Relaxed structures: I41/amd Sn(100) on Fm-3m LaSb(100)

6 cells of Sn(100) on 5 of LaSb(100), with [01-1] along [001]; the film is strained by +0.4% and −4.5% in the plane and +2.0% along its normal. The learned potential PET-MAD placed the film on the substrate, for up to three pairs of terminations. DFT then relaxed up to 6 Å on each side of the interface, with the rest of the substrate held and the rest of the film rigid, and the same atoms of each slab alone.

The interface (La20Sb20Sn48), relaxed in r2SCAN+rVV10:
88
Lattice="4.6235 4.6235 0 -13.8706 9.2471 0 0 0 35.84" pbc="T T F"
Sb -0.004 0.014 7.059
Sb -4.627 4.638 7.059
Sb -0.004 4.638 7.059
Sb -9.251 9.261 7.059
Sb -4.627 9.261 7.059
La -2.312 2.329 7.22
La 2.312 2.329 7.22
La -6.935 6.953 7.22
La -2.312 6.953 7.22
La -6.935 11.577 7.22
La 0.005 0.013 10.348
La -4.619 4.637 10.348
La 0.005 4.637 10.348
La -9.242 9.26 10.348
La -4.619 9.26 10.348
Sb -2.316 2.323 10.378
Sb 2.307 2.323 10.378
Sb -6.94 6.946 10.378
Sb -2.316 6.946 10.378
Sb -6.94 11.57 10.378
Sb 0.003 0.001 13.643
La -2.286 2.321 13.614
Sb -4.615 4.628 13.608
Sb 0.018 4.643 13.618
La -6.93 6.945 13.604
La -2.299 6.942 13.597
Sb -9.247 9.237 13.633
Sb -4.611 9.253 13.611
La -11.551 11.557 13.611
La -6.942 11.558 13.616
Sb -2.292 2.328 16.849
La -4.535 4.684 16.841
Sb -6.954 6.899 16.825
Sb -2.239 6.985 16.813
Sb -6.926 11.523 16.838
Sb -11.554 11.557 16.817
La 0.049 4.585 16.872
La -4.675 9.214 16.852
La -9.279 9.267 16.923
La -9.217 13.849 16.959
Sn -2.247 3.463 19.747
Sn -2.98 6.54 19.7
Sn -6.017 7.076 19.711
Sn 0.884 2.408 19.786
Sn -12.055 8.635 19.85
Sn -6.856 10.186 19.785
Sn -9.924 11.286 19.796
Sn 3.081 5.024 19.93
Sn -5.338 3.958 20.009
Sn 0.123 5.58 20.037
Sn -9.103 7.993 20.007
Sn -3.731 9.646 20.023
Sn -12.209 8.874 22.839
Sn -9.871 10.961 22.838
Sn 0.854 2.682 22.865
Sn -2.193 3.254 22.908
Sn -5.283 4.241 22.89
Sn 3.216 4.77 22.866
Sn 0.091 5.758 22.918
Sn -2.97 6.319 22.91
Sn -6.054 7.3 22.911
Sn -9.121 7.866 22.909
Sn -3.749 9.382 22.899
Sn -6.836 10.37 22.89
Sn 0.902 2.427 25.905
Sn -2.221 3.497 25.905
Sn -5.263 3.969 25.905
Sn 3.173 5.038 25.905
Sn 0.131 5.51 25.905
Sn -2.991 6.579 25.905
Sn -6.033 7.051 25.905
Sn -9.156 8.121 25.905
Sn -12.198 8.592 25.905
Sn -3.762 9.662 25.905
Sn -6.804 10.133 25.905
Sn -9.927 11.203 25.905
Sn 0.865 2.703 28.88
Sn -2.182 3.226 28.877
Sn -5.299 4.244 28.88
Sn 3.212 4.767 28.877
Sn 0.095 5.785 28.88
Sn -2.952 6.308 28.877
Sn -6.07 7.326 28.88
Sn -9.117 7.85 28.877
Sn -12.235 8.867 28.88
Sn -3.723 9.391 28.877
Sn -6.84 10.409 28.88
Sn -9.888 10.932 28.877

The strained slab of I41/amd Sn(100) alone (Sn48), relaxed in r2SCAN+rVV10:
48
Lattice="4.6235 4.6235 0 -13.8706 9.2471 0 0 0 22.4" pbc="T T F"
Sn 0.95 2.629 6.724
Sn -2.118 3.277 6.73
Sn -5.215 4.17 6.724
Sn 3.145 4.836 6.724
Sn 0.058 5.739 6.729
Sn -3.02 6.378 6.724
Sn -6.107 7.28 6.729
Sn -9.185 7.919 6.725
Sn -12.272 8.822 6.728
Sn -3.659 9.442 6.73
Sn -6.756 10.335 6.723
Sn -9.824 10.982 6.73
Sn 0.874 2.543 9.679
Sn -2.214 3.395 9.682
Sn -5.291 4.085 9.679
Sn 3.227 4.93 9.68
Sn 0.146 5.617 9.682
Sn -2.938 6.471 9.68
Sn -6.019 7.158 9.682
Sn -9.103 8.013 9.68
Sn -12.184 8.699 9.681
Sn -3.756 9.559 9.682
Sn -6.832 10.249 9.679
Sn -9.92 11.101 9.683
Sn 0.912 2.432 12.696
Sn -2.211 3.502 12.695
Sn -5.253 3.973 12.696
Sn 3.184 5.043 12.695
Sn 0.141 5.515 12.696
Sn -2.981 6.584 12.695
Sn -6.023 7.056 12.696
Sn -9.146 8.125 12.695
Sn -12.188 8.597 12.696
Sn -3.752 9.666 12.695
Sn -6.794 10.138 12.696
Sn -9.917 11.208 12.695
Sn 0.876 2.707 15.67
Sn -2.172 3.231 15.667
Sn -5.289 4.249 15.67
Sn 3.223 4.772 15.667
Sn 0.105 5.79 15.67
Sn -2.942 6.313 15.667
Sn -6.06 7.331 15.67
Sn -9.107 7.854 15.667
Sn -12.224 8.872 15.67
Sn -3.713 9.395 15.667
Sn -6.83 10.413 15.67
Sn -9.877 10.937 15.667
